Relaxed structures: Fe7Pd9

Biaxial strain was applied to Fe7Pd9 in the (110) plane. Positive strain is tensile. The atoms and the rest of the lattice relaxed, so that the only stress is the imposed one.

Fe7Pd9 (I4/mmm), spin-polarized, not the ground state, relaxed in PBEsol:
{"group": "I4/mmm", "cell": {"a": 7.729, "c": 7.19}, "sites": [["Fe", "2a", 0, 0, 0], ["Fe", "4c", 0, 0.5, 0], ["Fe", "8h", 0.2452, 0.2452, 0.5], ["Pd", "2b", 0, 0, 0.5], ["Pd", "16n", 0, 0.253, 0.2403]]}

Fe7Pd9 (I4/mmm), -0.5% biaxial strain in the (110) plane, spin-polarized, not the ground state, relaxed in PBEsol:
{"group": "Fmmm", "cell": {"a": 7.154, "b": 10.876, "c": 10.986}, "sites": [["Fe", "4a", 0, 0, 0], ["Fe", "8c", 0, 0.25, 0.25], ["Fe", "8h", 0, 0.2455, 0.5], ["Fe", "8i", 0, 0, 0.255], ["Pd", "4b", 0, 0, 0.5], ["Pd", "32p", 0.2403, 0.1264, 0.1267]]}

Fe7Pd9 (I4/mmm), -0.5% biaxial strain in the (110) plane, spin-polarized, not the ground state, relaxed in r2SCAN:
{"group": "Fmmm", "cell": {"a": 6.949, "b": 11.307, "c": 11.425}, "sites": [["Fe", "4a", 0, 0, 0], ["Fe", "8c", 0, 0.25, 0.25], ["Fe", "8h", 0, 0.2389, 0.5], ["Fe", "8i", 0, 0, 0.2615], ["Pd", "4b", 0, 0, 0.5], ["Pd", "32p", 0.2351, 0.1269, 0.1272]]}

Fe7Pd9 (I4/mmm), +0.5% biaxial strain in the (110) plane, spin-polarized, not the ground state, relaxed in PBEsol:
{"group": "Fmmm", "cell": {"a": 7.226, "b": 10.88, "c": 10.986}, "sites": [["Fe", "4a", 0, 0, 0], ["Fe", "8c", 0, 0.25, 0.25], ["Fe", "8h", 0, 0.2455, 0.5], ["Fe", "8i", 0, 0, 0.255], ["Pd", "4b", 0, 0, 0.5], ["Pd", "32p", 0.2403, 0.1264, 0.1266]]}

Fe7Pd9 (I4/mmm), +0.5% biaxial strain in the (110) plane, spin-polarized, not the ground state, relaxed in r2SCAN:
{"group": "Fmmm", "cell": {"a": 7.019, "b": 11.306, "c": 11.42}, "sites": [["Fe", "4a", 0, 0, 0], ["Fe", "8c", 0, 0.25, 0.25], ["Fe", "8h", 0, 0.2389, 0.5], ["Fe", "8i", 0, 0, 0.2615], ["Pd", "4b", 0, 0, 0.5], ["Pd", "32p", 0.2351, 0.1269, 0.1271]]}

Fe7Pd9 (I4/mmm), +1% biaxial strain in the (110) plane, spin-polarized, not the ground state, relaxed in PBEsol:
{"group": "Fmmm", "cell": {"a": 7.262, "b": 10.831, "c": 11.04}, "sites": [["Fe", "4a", 0, 0, 0], ["Fe", "8c", 0, 0.25, 0.25], ["Fe", "8h", 0, 0.2457, 0.5], ["Fe", "8i", 0, 0, 0.2552], ["Pd", "4b", 0, 0, 0.5], ["Pd", "32p", 0.2402, 0.1263, 0.1267]]}

Fe7Pd9 (I4/mmm), +1% biaxial strain in the (110) plane, spin-polarized, not the ground state, relaxed in r2SCAN:
{"group": "Fmmm", "cell": {"a": 7.054, "b": 11.253, "c": 11.477}, "sites": [["Fe", "4a", 0, 0, 0], ["Fe", "8c", 0, 0.25, 0.25], ["Fe", "8h", 0, 0.2391, 0.5], ["Fe", "8i", 0, 0, 0.2617], ["Pd", "4b", 0, 0, 0.5], ["Pd", "32p", 0.2351, 0.1268, 0.1272]]}

Fe7Pd9 (I4/mmm), +1% biaxial strain in the (110) plane, other dimensions held, spin-polarized, not the ground state, relaxed in PBEsol:
{"group": "Fmmm", "cell": {"a": 7.262, "b": 10.931, "c": 11.04}, "sites": [["Fe", "4a", 0, 0, 0], ["Fe", "8c", 0, 0.25, 0.25], ["Fe", "8h", 0, 0.2452, 0.5], ["Fe", "8i", 0, 0, 0.2553], ["Pd", "4b", 0, 0, 0.5], ["Pd", "32p", 0.24, 0.1264, 0.1266]]}

Fe7Pd9 (I4/mmm), +1% biaxial strain in the (110) plane, other dimensions held, spin-polarized, not the ground state, relaxed in r2SCAN:
{"group": "Fmmm", "cell": {"a": 7.054, "b": 11.363, "c": 11.477}, "sites": [["Fe", "4a", 0, 0, 0], ["Fe", "8c", 0, 0.25, 0.25], ["Fe", "8h", 0, 0.2385, 0.5], ["Fe", "8i", 0, 0, 0.2619], ["Pd", "4b", 0, 0, 0.5], ["Pd", "32p", 0.2348, 0.1269, 0.1272]]}
